Relaxed structures from a DFT study of Ga on Si's site at the Si core of the basal 30° Shockley partial in SiC (P63mc)

They can include metastable forms and reference structures, such as a clean host or a free molecule. Learned potentials proposed many of the starting structures, and made any amorphous part.

The defect in the dipole's cell (C448GaSi447, net moment 1 μB), relaxed in r2SCAN:
896
Lattice="19.1785 -20.1684 -0.681 18.2296 20.1684 0.7312 0 0 12.3107" pbc="T T T"
C 20.712 -0.311 0.017
Si 11.869 0.265 0.047
Si 17.146 0.311 0.034
Si 20.816 -2.201 0.137
C 15.396 -0.33 0.089
C 17.27 -17.957 0.19
Si 20.835 -17.333 0.193
C 20.887 -15.443 0.247
C 20.895 -5.353 0.242
Si 19.105 -4.729 0.23
C 19.051 -2.833 0.161
C 24.42 -2.794 0.196
Si 15.491 -2.219 0.195
Si 26.211 -2.163 0.192
C 15.553 -15.433 0.285
Si 19.114 -14.809 0.258
C 19.141 -12.913 0.29
C 24.501 -12.928 0.312
Si 15.586 -12.286 0.325
Si 20.926 -12.29 0.29
C 15.593 -10.402 0.325
C 20.932 -10.399 0.301
Si 17.37 -9.771 0.302
Si 22.714 -9.764 0.321
C 17.361 -7.879 0.284
C 22.705 -7.862 0.315
Si 15.582 -7.26 0.299
Si 20.919 -7.244 0.283
C 15.562 -5.375 0.272
Si 13.782 -4.755 0.312
Si 24.474 -4.696 0.277
C 13.742 -2.862 0.277
Si 10.25 -2.318 0.337
C 13.806 -12.9 0.365
C 10.257 -10.389 0.429
C 26.288 -10.405 0.381
Si 12.037 -9.772 0.376
Si 28.071 -9.768 0.447
C 12.033 -7.891 0.357
Si 10.253 -7.284 0.418
Si 26.284 -7.215 0.388
C 10.249 -5.413 0.422
C 26.276 -5.309 0.355
C 28.066 -7.857 0.471
Si 8.479 -4.784 0.496
Si 29.902 -4.688 0.546
C 8.487 -2.906 0.535
C 31.678 -5.359 0.592
Si 4.998 -2.221 0.649
Si 8.667 0.248 0.591
C 3.221 -2.845 0.664
C 29.999 -2.828 0.684
Si 31.755 -2.204 0.7
C 5.073 -0.327 0.747
C 31.874 -0.295 0.836
Si 3.325 0.312 0.775
Si 35.42 0.319 0.834
Si 30.149 0.375 0.893
C 3.425 2.202 0.872
Si 7.05 2.787 0.937
C 8.848 2.114 0.989
C 30.214 2.265 1.034
Si 33.742 2.846 0.959
C 7.09 4.684 0.994
Si 5.303 5.338 0.962
Si 7.112 7.86 1.038
Si 10.698 5.296 1.121
Si 32.021 5.38 1.07
C 10.69 7.21 1.122
Si 28.495 2.975 1.15
C 28.487 4.826 1.169
Si 26.708 5.426 1.246
C 26.708 7.3 1.235
Si 12.473 7.853 1.205
Si 28.488 7.908 1.175
C 12.465 9.752 1.214
Si 24.926 10.401 1.229
C 24.929 12.281 1.224
Si 12.474 12.922 1.244
C 24.993 2.261 1.327
C 12.498 4.683 1.259
C 23.181 4.756 1.327
Si 16.077 5.35 1.329
Si 21.401 5.375 1.346
C 16.053 7.245 1.284
C 21.384 7.266 1.312
Si 17.828 7.876 1.305
Si 23.152 7.9 1.287
C 17.819 9.765 1.293
C 23.15 9.778 1.267
Si 14.249 10.389 1.26
Si 19.596 10.4 1.293
C 14.255 12.287 1.28
C 19.605 12.292 1.299
Si 17.828 12.915 1.307
Si 23.158 12.91 1.27
C 17.854 14.804 1.338
C 23.175 14.792 1.3
Si 16.081 15.437 1.335
Si 21.41 15.431 1.336
C 14.341 2.189 1.424
C 19.706 2.216 1.433
Si 12.524 2.786 1.355
Si 17.917 2.837 1.43
Si 23.215 2.87 1.38
C 17.866 4.726 1.361
C 16.134 17.333 1.397
Si 17.922 17.962 1.414
C 23.351 -0.295 1.538
Si 19.807 0.321 1.54
Si 25.074 0.368 1.456
C 18.002 19.859 1.493
C 18.06 -0.321 1.578
Si 14.453 0.298 1.602
C 19.931 -17.959 1.718
Si 18.167 -17.329 1.737
C 16.393 -2.846 1.733
C 21.725 -2.821 1.7
Si 18.149 -2.21 1.688
Si 23.496 -2.185 1.695
C 12.664 -0.352 1.695
C 18.216 -15.439 1.792
Si 16.448 -14.804 1.823
Si 21.793 -14.816 1.795
C 21.818 -12.917 1.827
Si 18.253 -12.289 1.834
Si 23.606 -12.295 1.848
C 18.26 -10.401 1.839
Si 20.039 -9.768 1.837
C 14.694 -7.88 1.847
C 20.03 -7.872 1.823
Si 18.248 -7.253 1.816
C 18.224 -5.364 1.78
C 23.579 -5.335 1.818
Si 16.441 -4.739 1.793
Si 21.781 -4.719 1.776
C 27.204 -2.733 1.813
Si 12.828 -2.234 1.808
C 16.471 -12.912 1.854
Si 12.925 -12.272 1.915
C 12.927 -10.396 1.907
C 23.609 -10.398 1.867
Si 14.703 -9.77 1.867
Si 25.393 -9.762 1.911
C 25.386 -7.852 1.917
Si 12.913 -7.265 1.884
Si 23.597 -7.232 1.858
C 12.894 -5.379 1.867
Si 11.114 -4.757 1.944
Si 27.191 -4.666 1.896
Si 9.364 -9.772 1.976
C 9.362 -7.898 1.963
Si 7.589 -7.275 2.023
Si 28.964 -7.226 2.029
C 7.598 -5.4 2.045
C 28.973 -5.326 2.047
C 11.067 -2.831 1.951
Si 5.838 -4.749 2.105
Si 7.665 -2.259 2.117
Si 29.058 -2.182 2.13
Si 32.583 -4.721 2.154
C 5.877 -2.856 2.163
C 32.653 -2.823 2.233
Si 2.348 -2.209 2.214
C 7.827 -0.367 2.195
Si 34.439 -2.203 2.268
C 2.42 -0.314 2.292
Si 0.667 0.318 2.314
Si 6.025 0.287 2.276
C 29.232 -0.282 2.415
C 34.52 -0.305 2.363
Si 32.762 0.33 2.394
C 6.125 2.174 2.443
Si 4.344 2.819 2.428
Si 27.614 0.548 2.493
C 32.848 2.222 2.496
C 4.394 4.712 2.486
Si 9.781 2.727 2.619
Si 31.102 2.875 2.569
C 9.792 4.645 2.624
C 31.128 4.759 2.618
Si 8.001 5.309 2.558
C 8.008 7.22 2.583
C 27.607 2.362 2.707
Si 29.373 5.423 2.698
C 29.376 7.297 2.705
Si 9.793 7.849 2.651
C 9.787 9.753 2.676
Si 11.569 10.392 2.743
Si 25.836 2.927 2.837
C 25.826 4.795 2.805
Si 13.395 5.329 2.8
C 13.376 7.23 2.759
C 24.043 7.284 2.824
Si 15.154 7.866 2.811
Si 20.493 7.886 2.848
Si 25.817 7.907 2.78
C 15.145 9.758 2.806
C 20.486 9.771 2.831
C 25.815 9.779 2.76
Si 16.925 10.394 2.829
Si 22.261 10.404 2.811
C 11.569 12.298 2.769
C 16.933 12.29 2.841
C 22.268 12.291 2.812
Si 15.153 12.915 2.828
Si 20.495 12.915 2.839
C 11.608 2.135 2.897
C 22.354 2.231 2.938
C 15.192 4.713 2.869
C 20.527 4.737 2.897
Si 18.744 5.362 2.893
Si 24.05 5.401 2.85
C 18.721 7.255 2.851
C 15.181 14.806 2.86
C 20.518 14.801 2.869
Si 18.75 15.436 2.886
C 18.797 17.33 2.943
C 26.046 -0.254 3.019
C 17.038 2.206 2.979
Si 15.239 2.824 2.952
Si 20.574 2.849 2.958
C 15.404 -0.334 3.133
C 20.7 -0.311 3.098
Si 17.15 0.311 3.091
Si 22.445 0.337 3.056
C 19.047 -2.834 3.241
Si 20.811 -2.201 3.217
C 17.271 -17.956 3.267
Si 20.836 -17.333 3.269
C 20.888 -15.443 3.324
Si 19.114 -14.809 3.335
C 15.562 -5.375 3.346
C 20.893 -5.354 3.321
Si 19.103 -4.729 3.309
C 13.742 -2.867 3.333
C 24.445 -2.79 3.265
Si 15.491 -2.222 3.259
Si 26.237 -2.143 3.284
Si 11.792 0.255 3.296
C 15.554 -15.432 3.362
C 13.807 -12.9 3.443
C 19.141 -12.914 3.367
C 24.499 -12.925 3.389
Si 15.587 -12.286 3.401
Si 20.926 -12.29 3.367
C 15.593 -10.402 3.4
C 20.931 -10.399 3.378
Si 17.37 -9.771 3.378
Si 22.714 -9.765 3.399
C 12.033 -7.891 3.434
C 17.362 -7.879 3.36
C 22.704 -7.864 3.393
Si 15.583 -7.26 3.376
Si 20.917 -7.246 3.361
C 26.28 -5.304 3.431
Si 13.783 -4.757 3.384
Si 24.477 -4.696 3.354
C 10.256 -10.388 3.507
C 26.287 -10.407 3.459
Si 12.037 -9.772 3.452
Si 28.071 -9.77 3.525
C 28.065 -7.86 3.55
Si 10.253 -7.285 3.486
Si 26.284 -7.216 3.465
C 10.248 -5.415 3.492
Si 8.476 -4.79 3.585
Si 29.89 -4.697 3.617
C 8.475 -2.917 3.646
Si 10.229 -2.316 3.598
C 31.671 -5.348 3.669
C 3.222 -2.844 3.736
C 29.93 -2.793 3.697
Si 5 -2.221 3.718
Si 31.748 -2.193 3.768
C 5.083 -0.327 3.791
Si 3.329 0.312 3.833
Si 8.594 0.263 3.841
C 31.846 -0.291 3.92
Si 35.422 0.321 3.912
C 3.428 2.201 3.946
Si 30.097 0.364 4.001
Si 7.036 2.802 4.022
Si 33.742 2.847 4.037
Si 5.3 5.342 4.041
C 8.812 2.138 4.085
C 30.202 2.248 4.106
C 7.082 4.694 4.074
Si 32.022 5.38 4.149
Si 7.111 7.859 4.116
C 10.219 -0.506 4.16
Si 28.477 2.935 4.241
C 28.483 4.804 4.246
Si 10.7 5.297 4.196
C 10.691 7.21 4.198
C 12.504 4.687 4.33
Si 26.71 5.42 4.325
C 26.709 7.297 4.313
Si 12.473 7.852 4.282
Si 28.487 7.909 4.253
C 12.465 9.752 4.292
C 23.15 9.778 4.345
Si 14.248 10.39 4.338
Si 24.926 10.402 4.306
C 24.93 12.283 4.301
Si 12.47 12.925 4.321
Si 23.159 12.91 4.346
C 24.994 2.261 4.4
Si 12.537 2.796 4.426
C 17.864 4.725 4.439
C 23.181 4.755 4.405
Si 16.075 5.348 4.407
Si 21.402 5.375 4.424
C 16.052 7.244 4.362
C 21.384 7.266 4.389
Si 17.827 7.876 4.383
Si 23.153 7.899 4.365
C 17.818 9.765 4.37
Si 19.596 10.399 4.371
C 14.253 12.291 4.357
C 19.604 12.292 4.378
Si 17.828 12.915 4.385
C 17.855 14.804 4.416
C 23.175 14.793 4.373
Si 16.083 15.438 4.413
Si 21.411 15.432 4.411
Si 25.099 0.369 4.525
C 14.358 2.191 4.496
C 19.704 2.215 4.512
Si 17.914 2.835 4.509
Si 23.218 2.868 4.456
C 16.141 17.333 4.477
Si 17.926 17.963 4.494
C 23.358 -0.291 4.597
Si 19.796 0.32 4.619
C 18.003 19.859 4.572
C 18.042 -0.32 4.658
Si 14.538 0.297 4.664
C 19.934 -17.96 4.795
Si 18.169 -17.33 4.814
C 16.381 -2.842 4.812
C 21.731 -2.821 4.772
Si 18.14 -2.21 4.766
Si 23.503 -2.18 4.766
C 12.848 -0.367 4.752
C 18.217 -15.439 4.869
Si 16.448 -14.804 4.901
Si 21.789 -14.812 4.874
C 16.471 -12.911 4.932
C 21.817 -12.915 4.905
Si 18.252 -12.289 4.911
Si 23.606 -12.295 4.927
C 18.259 -10.401 4.917
C 23.609 -10.399 4.945
Si 14.708 -9.776 4.944
Si 20.038 -9.769 4.915
C 14.705 -7.893 4.925
C 20.028 -7.873 4.901
Si 18.245 -7.253 4.894
Si 23.597 -7.234 4.934
C 12.928 -5.418 4.945
C 18.22 -5.364 4.858
C 23.579 -5.337 4.891
Si 16.435 -4.737 4.871
Si 21.782 -4.719 4.851
C 27.193 -2.735 4.897
Si 12.874 -2.261 4.882
Si 12.925 -12.271 4.991
C 12.928 -10.394 4.984
Si 25.393 -9.763 4.988
C 9.365 -7.89 5.041
C 25.386 -7.851 4.993
Si 12.93 -7.285 4.961
Si 11.154 -4.837 5.018
Si 27.187 -4.665 4.978
C 11.168 -3.008 5.021
Si 9.366 -9.769 5.054
Si 7.588 -7.277 5.102
Si 28.964 -7.228 5.106
C 7.59 -5.405 5.126
C 28.972 -5.323 5.122
Si 5.829 -4.755 5.183
Si 32.582 -4.723 5.232
C 5.844 -2.869 5.242
Si 7.602 -2.251 5.199
Si 29.022 -2.153 5.218
C 32.639 -2.826 5.298
Si 2.357 -2.209 5.292
Si 34.435 -2.203 5.339
C 7.615 -0.358 5.295
C 2.439 -0.313 5.368
C 34.522 -0.306 5.434
Si 0.675 0.317 5.391
Si 5.929 0.303 5.367
C 29.155 -0.258 5.505
Si 32.768 0.33 5.466
C 6.101 2.188 5.524
Si 4.333 2.831 5.508
C 32.847 2.222 5.57
Si 31.099 2.867 5.642
C 4.388 4.72 5.564
Si 8.003 5.309 5.635
Si 9.8 2.74 5.687
C 9.797 4.652 5.701
C 31.127 4.755 5.691
C 8.008 7.22 5.66
Si 9.793 7.848 5.728
C 27.588 2.372 5.784
Si 29.373 5.422 5.767
C 13.375 7.228 5.838
C 29.377 7.297 5.779
C 9.787 9.752 5.754
C 25.816 9.78 5.838
Si 11.569 10.392 5.821
C 11.569 12.299 5.846
C 10.245 -0.515 5.9
Si 25.835 2.931 5.91
C 15.19 4.712 5.949
C 25.821 4.799 5.883
Si 13.393 5.326 5.88
Si 24.049 5.403 5.928
C 18.722 7.255 5.929
C 24.042 7.285 5.901
Si 15.153 7.865 5.888
Si 20.493 7.886 5.926
Si 25.817 7.907 5.857
C 15.144 9.758 5.883
C 20.487 9.771 5.908
Si 16.925 10.394 5.906
Si 22.262 10.404 5.888
C 16.932 12.29 5.919
C 22.27 12.292 5.889
Si 15.152 12.915 5.906
Si 20.496 12.916 5.916
C 15.18 14.807 5.936
C 20.52 14.802 5.947
C 11.638 2.154 5.956
C 22.359 2.23 6.015
Si 15.236 2.823 6.033
Si 20.577 2.848 6.035
C 20.528 4.736 5.975
Si 18.745 5.361 5.97
Si 18.752 15.436 5.964
C 18.804 17.331 6.021
C 25.947 -0.287 6.062
Si 22.454 0.334 6.125
Si 27.588 0.552 6.145
C 17.036 2.206 6.061
C 15.396 -0.33 6.245
C 20.706 -0.312 6.171
Si 11.869 0.265 6.203
Si 17.146 0.311 6.19
C 17.27 -17.957 6.343
Si 20.835 -17.333 6.349
C 19.048 -2.834 6.314
C 24.427 -2.803 6.341
Si 20.812 -2.202 6.29
C 15.553 -15.433 6.439
C 20.887 -15.443 6.403
Si 19.114 -14.809 6.414
C 19.141 -12.914 6.445
Si 20.925 -12.29 6.445
C 17.361 -7.879 6.44
Si 20.917 -7.246 6.437
C 15.562 -5.375 6.428
C 20.893 -5.355 6.396
Si 19.103 -4.73 6.384
Si 24.471 -4.701 6.431
C 13.742 -2.862 6.432
Si 15.491 -2.219 6.35
Si 26.209 -2.148 6.36
C 13.806 -12.9 6.519
C 24.501 -12.928 6.467
Si 15.586 -12.286 6.48
C 15.593 -10.402 6.48
C 20.931 -10.399 6.456
C 26.287 -10.408 6.536
Si 12.037 -9.772 6.532
Si 17.37 -9.771 6.457
Si 22.713 -9.765 6.477
C 12.033 -7.891 6.512
C 22.703 -7.864 6.47
Si 15.582 -7.26 6.454
Si 26.283 -7.217 6.543
C 26.277 -5.305 6.508
Si 13.782 -4.755 6.468
Si 10.25 -2.318 6.493
C 10.257 -10.39 6.584
Si 28.07 -9.771 6.602
C 28.064 -7.862 6.626
Si 10.253 -7.284 6.573
C 10.249 -5.413 6.577
C 31.673 -5.35 6.747
Si 8.479 -4.784 6.651
Si 29.892 -4.7 6.692
C 8.487 -2.906 6.691
C 29.935 -2.8 6.738
Si 8.667 0.248 6.747
C 3.221 -2.845 6.82
Si 4.999 -2.221 6.805
Si 31.754 -2.198 6.841
C 5.074 -0.327 6.903
Si 3.325 0.312 6.931
C 31.877 -0.298 6.987
Si 35.419 0.32 6.989
C 3.425 2.202 7.027
Si 30.143 0.343 7.066
C 8.848 2.114 7.144
Si 7.05 2.787 7.092
Si 33.741 2.845 7.114
C 7.09 4.684 7.15
Si 5.303 5.337 7.118
C 30.203 2.245 7.18
Si 32.02 5.38 7.224
Si 7.112 7.858 7.193
Si 28.483 2.971 7.304
C 28.49 4.827 7.322
Si 10.698 5.296 7.277
C 10.69 7.21 7.278
Si 28.488 7.907 7.33
C 12.498 4.683 7.414
Si 26.71 5.423 7.401
C 16.053 7.245 7.439
C 26.708 7.299 7.39
Si 12.473 7.853 7.36
Si 23.153 7.898 7.442
C 12.465 9.752 7.369
C 17.819 9.765 7.447
C 23.15 9.777 7.423
Si 14.248 10.39 7.416
Si 19.596 10.4 7.448
Si 24.926 10.401 7.385
C 14.254 12.29 7.435
C 24.929 12.281 7.379
Si 12.471 12.923 7.401
Si 23.159 12.909 7.425
C 24.998 2.252 7.48
Si 12.524 2.786 7.51
Si 23.223 2.866 7.534
C 17.866 4.725 7.516
C 23.182 4.753 7.483
Si 16.077 5.35 7.484
Si 21.403 5.374 7.502
C 21.384 7.265 7.467
Si 17.828 7.876 7.46
C 19.605 12.292 7.454
Si 17.828 12.915 7.462
C 17.855 14.804 7.492
C 23.175 14.792 7.456
Si 16.083 15.438 7.491
Si 21.411 15.431 7.491
C 16.14 17.334 7.549
Si 25.073 0.35 7.608
C 14.341 2.189 7.58
C 19.708 2.215 7.589
Si 17.918 2.837 7.586
Si 17.925 17.963 7.568
C 18.002 19.859 7.647
C 18.061 -0.322 7.735
C 23.342 -0.299 7.69
Si 19.809 0.32 7.697
C 21.72 -2.824 7.848
Si 18.149 -2.211 7.843
Si 23.49 -2.189 7.844
Si 14.453 0.299 7.758
C 19.931 -17.96 7.873
Si 18.167 -17.33 7.892
C 18.215 -15.44 7.947
C 18.224 -5.365 7.936
Si 16.441 -4.739 7.949
Si 21.779 -4.721 7.929
C 16.393 -2.846 7.889
C 12.664 -0.352 7.851
Si 16.447 -14.805 7.978
Si 21.792 -14.816 7.951
C 16.471 -12.912 8.009
C 21.818 -12.917 7.982
Si 18.252 -12.29 7.989
Si 23.606 -12.295 8.004
C 18.259 -10.401 7.994
C 23.608 -10.399 8.022
Si 14.703 -9.77 8.022
Si 20.039 -9.768 7.992
C 14.694 -7.88 8.002
C 20.03 -7.872 7.979
Si 12.913 -7.265 8.039
Si 18.248 -7.253 7.971
Si 23.596 -7.235 8.012
C 12.894 -5.379 8.023
C 23.576 -5.34 7.97
C 27.201 -2.726 7.968
Si 12.828 -2.234 7.964
Si 12.925 -12.272 8.07
C 12.928 -10.396 8.062
Si 9.364 -9.773 8.132
Si 25.393 -9.764 8.065
C 9.362 -7.898 8.118
C 25.384 -7.856 8.069
Si 11.114 -4.757 8.1
Si 27.19 -4.663 8.055
C 11.067 -2.832 8.107
Si 7.589 -7.275 8.178
Si 28.963 -7.228 8.182
C 7.598 -5.4 8.201
C 28.972 -5.331 8.193
Si 5.838 -4.749 8.26
Si 32.584 -4.724 8.312
C 5.877 -2.856 8.318
Si 7.665 -2.259 8.272
Si 29.064 -2.176 8.293
C 32.651 -2.826 8.371
Si 2.348 -2.209 8.37
Si 34.437 -2.204 8.414
C 7.827 -0.367 8.35
C 2.419 -0.314 8.447
Si 6.025 0.287 8.432
C 34.523 -0.306 8.516
Si 0.666 0.318 8.469
Si 27.638 0.541 8.518
C 29.275 -0.295 8.609
Si 32.763 0.326 8.554
C 6.125 2.174 8.599
C 32.848 2.22 8.647
Si 4.343 2.819 8.583
C 4.394 4.712 8.641
Si 31.1 2.87 8.716
Si 8.001 5.309 8.713
C 8.008 7.22 8.738
Si 9.781 2.727 8.775
C 9.792 4.645 8.78
C 31.128 4.758 8.767
Si 9.793 7.849 8.806
C 9.787 9.753 8.832
C 27.621 2.365 8.869
Si 29.373 5.422 8.851
C 13.376 7.23 8.915
C 29.377 7.298 8.861
Si 25.817 7.906 8.935
C 25.815 9.778 8.916
Si 11.569 10.391 8.898
C 11.57 12.297 8.924
Si 25.854 2.92 8.987
C 15.192 4.713 9.024
C 25.828 4.792 8.959
Si 13.395 5.329 8.955
Si 18.745 5.361 9.048
Si 24.054 5.399 9.004
C 18.722 7.255 9.007
C 24.043 7.283 8.979
Si 15.154 7.865 8.965
Si 20.493 7.885 9.003
C 15.145 9.757 8.96
C 20.486 9.77 8.986
Si 16.926 10.394 8.984
Si 22.262 10.404 8.966
C 16.934 12.29 8.996
C 22.268 12.291 8.967
Si 15.153 12.914 8.984
Si 20.495 12.915 8.994
C 15.182 14.805 9.013
C 20.518 14.801 9.024
Si 18.75 15.436 9.041
C 11.607 2.135 9.052
C 17.039 2.206 9.134
C 22.359 2.229 9.094
Si 15.239 2.824 9.107
Si 20.577 2.847 9.113
C 20.528 4.736 9.053
C 18.797 17.33 9.098
C 26.055 -0.253 9.163
Si 17.151 0.31 9.248
Si 22.453 0.335 9.212
C 15.405 -0.334 9.289
C 20.706 -0.312 9.257
C 17.27 -17.957 9.422
Si 20.836 -17.334 9.424
C 19.049 -2.834 9.396
C 24.423 -2.792 9.404
Si 15.492 -2.222 9.415
Si 20.814 -2.202 9.371
Si 26.215 -2.145 9.438
C 15.553 -15.433 9.517
C 20.888 -15.443 9.48
Si 19.114 -14.81 9.491
C 19.141 -12.914 9.523
C 24.499 -12.925 9.545
Si 20.926 -12.29 9.523
C 20.931 -10.399 9.534
Si 17.37 -9.771 9.534
C 17.362 -7.879 9.516
C 22.704 -7.864 9.549
Si 15.583 -7.26 9.532
Si 20.918 -7.245 9.516
C 15.563 -5.375 9.502
C 20.894 -5.354 9.476
Si 13.783 -4.757 9.54
Si 19.104 -4.729 9.464
Si 24.475 -4.695 9.504
C 13.743 -2.866 9.489
Si 11.792 0.255 9.451
C 13.807 -12.9 9.597
Si 15.587 -12.286 9.556
C 15.593 -10.402 9.555
C 26.287 -10.406 9.614
Si 12.037 -9.772 9.608
Si 22.714 -9.765 9.555
C 12.033 -7.891 9.589
Si 10.253 -7.285 9.642
Si 26.283 -7.218 9.616
C 10.248 -5.415 9.648
C 26.274 -5.316 9.577
C 10.257 -10.388 9.662
Si 28.071 -9.768 9.681
C 28.066 -7.858 9.705
Si 8.476 -4.79 9.74
C 31.681 -5.365 9.825
Si 29.902 -4.704 9.761
C 8.475 -2.917 9.801
C 29.986 -2.849 9.752
Si 10.229 -2.316 9.753
C 3.221 -2.844 9.891
Si 5 -2.221 9.874
Si 31.741 -2.204 9.912
C 5.082 -0.327 9.946
Si 3.328 0.311 9.988
Si 8.594 0.263 9.996
C 31.864 -0.298 10.081
Si 35.422 0.319 10.068
C 3.427 2.201 10.102
Si 30.118 0.362 10.155
C 8.812 2.138 10.24
Si 7.036 2.803 10.177
Si 33.741 2.845 10.191
C 7.082 4.694 10.229
Si 5.3 5.342 10.196
C 10.218 -0.506 10.315
C 30.217 2.257 10.256
Si 32.021 5.38 10.301
Si 7.111 7.859 10.271
Si 28.49 2.936 10.381
C 28.486 4.807 10.404
Si 10.7 5.297 10.351
C 10.691 7.21 10.354
Si 12.473 7.852 10.437
Si 28.487 7.909 10.408
C 12.465 9.751 10.447
C 12.504 4.687 10.485
Si 26.712 5.419 10.478
C 16.053 7.244 10.517
C 21.384 7.266 10.544
C 26.709 7.297 10.468
Si 17.827 7.876 10.538
Si 23.153 7.899 10.519
C 17.819 9.764 10.525
C 23.15 9.778 10.5
Si 14.25 10.388 10.493
Si 19.596 10.399 10.526
Si 24.926 10.402 10.461
C 14.257 12.285 10.513
C 19.605 12.292 10.533
C 24.93 12.283 10.456
Si 12.475 12.919 10.478
Si 17.828 12.915 10.54
Si 23.159 12.91 10.501
C 23.175 14.793 10.529
C 25.002 2.266 10.556
Si 12.537 2.796 10.581
Si 23.223 2.869 10.609
C 17.865 4.724 10.594
C 23.182 4.755 10.56
Si 16.076 5.348 10.562
Si 21.403 5.375 10.579
C 17.855 14.804 10.571
Si 16.082 15.437 10.569
Si 21.41 15.432 10.566
C 16.136 17.333 10.629
Si 17.923 17.962 10.648
Si 25.123 0.378 10.666
C 14.358 2.191 10.652
C 19.705 2.215 10.667
Si 17.915 2.835 10.664
C 18.003 19.858 10.727
C 18.044 -0.32 10.815
C 23.379 -0.29 10.762
Si 14.537 0.298 10.82
Si 19.799 0.32 10.776
C 21.731 -2.819 10.928
Si 18.143 -2.209 10.922
Si 23.506 -2.183 10.92
C 12.848 -0.367 10.907
C 19.934 -17.961 10.951
Si 18.168 -17.331 10.97
C 18.216 -15.44 11.025
Si 21.789 -14.812 11.029
Si 18.246 -7.252 11.049
C 18.221 -5.363 11.014
C 23.581 -5.335 11.048
Si 16.436 -4.737 11.027
Si 21.784 -4.717 11.007
C 16.383 -2.842 10.968
C 27.082 -2.77 11.019
Si 12.874 -2.261 11.037
Si 16.447 -14.805 11.056
C 16.47 -12.911 11.087
C 21.817 -12.915 11.06
Si 12.925 -12.272 11.147
Si 18.252 -12.289 11.067
Si 23.606 -12.295 11.082
C 12.928 -10.395 11.14
C 18.259 -10.401 11.072
C 23.609 -10.398 11.1
Si 14.708 -9.776 11.1
Si 20.039 -9.768 11.07
Si 25.394 -9.762 11.144
C 14.705 -7.893 11.08
C 20.029 -7.872 11.057
C 25.386 -7.852 11.148
Si 12.93 -7.285 11.117
Si 23.599 -7.231 11.09
C 12.928 -5.418 11.1
Si 27.172 -4.657 11.123
Si 9.366 -9.769 11.21
C 9.365 -7.89 11.197
Si 11.154 -4.837 11.174
C 11.168 -3.008 11.176
Si 7.588 -7.276 11.257
Si 28.964 -7.215 11.262
C 7.59 -5.405 11.281
C 28.972 -5.312 11.276
Si 5.829 -4.755 11.338
Si 32.581 -4.727 11.387
C 5.844 -2.869 11.397
Si 7.602 -2.251 11.354
Si 2.355 -2.209 11.447
Ga 29.01 -2.162 11.364
C 32.635 -2.83 11.454
Si 34.429 -2.206 11.494
C 7.615 -0.358 11.45
C 2.438 -0.314 11.523
Si 0.674 0.316 11.546
Si 5.928 0.303 11.523
C 34.526 -0.308 11.594
Si 32.772 0.325 11.622
C 29.189 -0.162 11.673
C 6.101 2.188 11.679
C 32.851 2.221 11.727
Si 4.333 2.831 11.663
C 4.388 4.72 11.719
Si 9.8 2.74 11.842
Si 31.105 2.873 11.792
C 31.129 4.759 11.847
Si 8.003 5.31 11.79
C 8.008 7.22 11.816
C 27.587 2.382 11.949
C 9.797 4.652 11.857
Si 29.375 5.424 11.922
C 29.377 7.298 11.936
Si 9.793 7.848 11.884
C 9.787 9.753 11.91
C 25.82 4.804 12.039
Si 13.393 5.326 12.036
C 13.375 7.228 11.994
Si 15.154 7.864 12.044
Si 25.817 7.907 12.012
C 15.145 9.756 12.039
C 25.816 9.781 11.993
Si 11.569 10.393 11.976
Si 22.262 10.404 12.044
C 11.569 12.298 12.002
C 22.269 12.292 12.044
C 10.245 -0.515 12.055
C 11.638 2.154 12.112
Si 25.828 2.94 12.068
C 15.19 4.712 12.105
C 20.529 4.736 12.13
Si 18.745 5.361 12.125
Si 24.048 5.406 12.082
C 18.722 7.255 12.084
C 24.042 7.287 12.057
Si 20.493 7.886 12.081
C 20.487 9.771 12.064
Si 16.925 10.394 12.062
C 16.934 12.289 12.074
Si 15.153 12.914 12.061
Si 20.496 12.916 12.072
C 15.182 14.805 12.092
C 20.519 14.802 12.102
Si 18.751 15.436 12.119
Si 27.623 0.57 12.16
C 17.036 2.206 12.216
C 22.36 2.231 12.169
Si 15.236 2.823 12.188
Si 20.577 2.848 12.19
C 18.8 17.331 12.176
C 25.996 -0.271 12.253
Si 22.461 0.336 12.281
